Relaxed crystal structures

GaPO4 (I-4), relaxed in PBEsol:
{"group": "I-4", "cell": {"a": 4.932, "c": 7.415}, "sites": [["Ga", "2a", 0, 0, 0], ["P", "2c", 0, 0.5, 0.25], ["O", "8g", 0.1368, 0.2789, 0.1343]]}
